Relaxed surfaces of SiCu2Se2S (Cc)

Miller indices refer to the conventional cell with roughly a = 6.6 Å, b = 11.7 Å, c = 6.5 Å, beta = 107.7°. A slab's termination, or an adsorbate's site, needn't be the most stable one. Unless it was free, the lattice is the bulk crystal's, which may come from another functional.

A (110) slab (16 Cu, 8 S, 16 Se and 8 Si atoms), relaxed in r2SCAN with the first 18 atoms held:
48
Lattice="8.5289 0 0 0.2353 9.9755 0 0 0 25.0952" pbc="T T F"
Se 0.992 0.795 10.813
Se 5.374 5.783 10.813
Cu 7.149 4.344 11.588
Cu 3.002 9.332 11.588
Se 6.111 2.178 11.75
Se 1.964 7.165 11.75
Cu 7.853 0.711 12.548
Cu 3.706 5.699 12.548
Se 2.69 3.532 12.698
Se 7.072 8.52 12.698
Cu 4.334 1.939 13.359
Cu 0.188 6.926 13.359
S 7.957 4.82 13.675
S 3.81 9.808 13.675
Si 1.151 3.479 14.337
Si 5.533 8.467 14.337
S 0.369 1.385 14.469
S 4.751 6.373 14.469
Se 1.527 0.156 7.038
Se 5.796 5.055 7.004
Cu 6.927 6.744 7.984
S 6.96 1.428 8.202
Cu 7.311 3.681 8.22
S 2.815 6.367 8.216
Cu 3.121 8.614 8.219
Si 0.224 0.166 8.775
Si 4.498 5.002 8.87
S 3.785 2.913 8.984
S 8.244 7.977 9.125
Si 5.372 1.528 9.719
Si 1.258 6.467 9.741
Se 4.669 9.433 9.825
Se 0.304 4.415 9.852
Cu 2.066 2.899 10.434
Cu 6.39 7.897 10.408
Si 6.361 4.949 15.315
Si 2.165 9.933 15.279
Cu 6.96 1.238 15.382
Se 5.36 2.882 15.379
Cu 2.822 6.085 15.389
Se 1.29 7.843 15.369
Se 1.761 4.249 16.347
Se 6.417 9.218 16.317
Cu 3.351 2.493 16.478
Cu 7.887 7.335 16.51
Cu 4.439 9.96 17.059
Se 2.139 0.688 17.427
Se 6.912 5.458 17.359

A (010) slab (8 Cu, 4 S, 8 Se and 4 Si atoms), relaxed in r2SCAN with the first 8 atoms held:
24
Lattice="6.4864 0 0 -2.0676 6.2223 0 0 0 24.0139" pbc="T T F"
Se 3.124 2.227 11.02
Cu 5.366 3.12 10.995
Si 1.162 6.202 11.073
S -0.971 5.397 11.17
S 2.272 5.397 12.843
Si 4.405 6.202 12.941
Se -0.119 2.227 12.994
Cu 2.122 3.12 13.019
S 3.273 2.183 6.881
Se -1.348 5.308 7.014
Cu 2.67 0.2 7.76
Si 4.828 3.239 7.802
Cu 2.43 3.01 8.793
Se 0.007 2.329 9.01
Se 2.155 5.389 9.235
Cu -1.991 6.137 9.208
Se -1.088 5.389 14.779
Cu 1.252 6.137 14.806
Se 3.25 2.329 15.004
Cu -0.813 3.01 15.221
Si 1.585 3.239 16.211
Cu 5.913 0.2 16.254
Se 1.895 5.308 17
S 0.03 2.183 17.132

A (110) slab (8 Cu, 4 S, 8 Se and 4 Si atoms), relaxed in r2SCAN with the first 9 atoms held:
24
Lattice="6.4864 0 0 -1.0338 6.5583 0 0 0 24.2973" pbc="T T F"
Cu 5.557 3.45 10.43
Se 0.023 1.271 10.813
Cu 2.264 1.716 11.588
Se 2.232 6.091 11.75
Cu 4.474 6.493 12.548
Se 5.49 4.327 12.698
Cu 1.28 4.572 13.359
S 2.414 2.642 13.675
Si 4.547 3.109 14.337
Se 0.841 1.146 6.932
Cu 2.849 1.439 8.186
Cu 0.139 2.924 8.161
S 3.338 6.277 8.166
Si -0.029 0.23 8.812
S 0.173 4.888 9.06
Si 2.312 5.136 9.749
Se 3.262 3.073 9.809
S 5.735 1.23 14.384
Si 1.337 1.496 15.327
Cu 3.636 6.123 15.304
Se 1.299 6.009 15.354
Se 4.362 4.123 16.301
Cu 0.217 4.199 16.34
Se 1.266 2.366 17.294

A (13-3) slab (24 Cu, 12 S, 24 Se and 12 Si atoms), relaxed in r2SCAN with the first 24 atoms held:
72
Lattice="11.4046 0 0 -3.7952 10.8398 0 0 0 23.8214" pbc="T T F"
Se 6.277 10.302 10.84
Cu 0.678 0.767 10.91
Se 6.319 4.943 10.865
Se 2.577 5.029 10.941
Cu 0.43 6.172 10.883
Se 2.546 10.398 10.89
Si 4.446 0.77 10.985
S -1.337 4.764 10.974
Si 4.478 6.23 11.013
Cu 8.334 6.257 10.959
Cu 8.233 1.037 11.079
S -1.206 10.362 11.097
Se 4.417 2.195 12.725
Se 0.686 2.291 12.774
Cu 6.428 3.499 12.795
Se 0.665 7.675 12.75
Se 8.327 7.761 12.826
Cu 6.18 8.905 12.767
Cu 2.68 8.99 12.844
Si -1.209 3.502 12.87
S 4.413 7.496 12.858
Si -1.177 8.962 12.898
S 8.339 2.255 12.982
Cu 2.578 3.77 12.964
Se 6.121 4.726 6.391
Se 2.517 5.243 6.736
Se 2.347 10.505 6.683
Se -1.385 10.424 6.784
S 6.102 9.98 7.244
S -1.258 4.934 7.533
Cu 7.384 6.237 7.479
Cu 4.698 5.999 7.713
Si 4.288 0.131 7.834
Cu 0.371 0.254 7.769
Cu 8.112 0.386 7.774
Si 0.702 5.736 7.896
Cu 6.407 4.173 8.623
Cu 2.186 4.056 8.774
Cu 2.265 9.366 8.763
Cu -1.288 9.342 8.909
Se 0.593 2.265 8.998
Se 8.107 2.391 9.04
Se 0.555 7.664 9.007
Se 8.239 7.721 9.014
Si 6.289 8.927 9.047
S 4.236 1.873 9.147
Si 10.078 3.467 9.112
S 4.446 7.628 9.262
Se 6.603 5.12 14.647
Se -1.195 4.811 14.71
S -1.248 10.204 14.691
Se 6.385 10.406 14.651
Se 2.627 10.605 14.681
Cu 0.729 0.947 14.806
Si 4.62 6.214 14.776
Si 8.391 0.926 14.867
Cu 4.63 1.421 14.945
S 2.827 4.882 14.864
Cu 0.127 6.77 14.888
Cu 8.531 6.701 14.975
Si 3.048 2.98 15.931
Si -1.339 8.383 15.94
Cu -0.872 2.837 16.03
Cu 2.492 8.656 15.954
Cu 6.64 3.271 16.052
Cu 6.454 8.569 16.095
S 8.484 2.094 16.59
Se 4.434 7.469 16.597
Se 1.186 2.15 16.84
Se 0.562 7.809 16.977
S 8.338 7.838 16.961
Se 4.797 2.328 17.131

A (111) slab (12 Cu, 6 S, 12 Se and 6 Si atoms), relaxed in r2SCAN with the first 14 atoms held:
36
Lattice="6.6393 0 0 -2.3916 9.6874 0 0 0 24.8151" pbc="T T F"
Se 4.653 2.454 10.499
S 0.006 7.233 10.693
Si -0.984 9.164 11.246
Cu 3.489 4.422 11.253
Se 3.495 8.722 11.689
Se 1.192 3.957 11.754
Cu 4.744 1.008 12.429
Si 0.136 5.809 12.471
Se 2.432 0.564 12.93
S 4.686 5.228 13.029
Cu 3.552 7.135 13.466
Cu 1.08 2.445 13.592
Se 1.252 6.857 14.122
S 5.635 1.948 14.316
S 3.051 2.838 7.254
Se -0.082 4.528 7.556
Se 1.913 9.264 7.807
Si 1.966 4.278 8.415
Cu 6.364 0.211 8.491
Si 3.503 1.436 8.797
Cu -1.046 5.866 9.231
Se 3.227 5.94 9.265
S 1.446 0.896 9.557
Cu 0.144 3.369 9.663
Cu 2.103 7.987 9.854
Si 4.637 3.817 14.904
Cu 0.213 8.921 14.964
Se 4.486 8.524 15.21
Se 2.473 3.334 15.392
Cu 0.879 5.038 15.535
Si 5.704 0.534 16.242
Cu 4.776 6.617 16.319
Cu 2.237 1.369 16.727
Se -1.034 4.589 16.788
S 1.4 9.515 16.755
Se 0.217 1.429 17.867
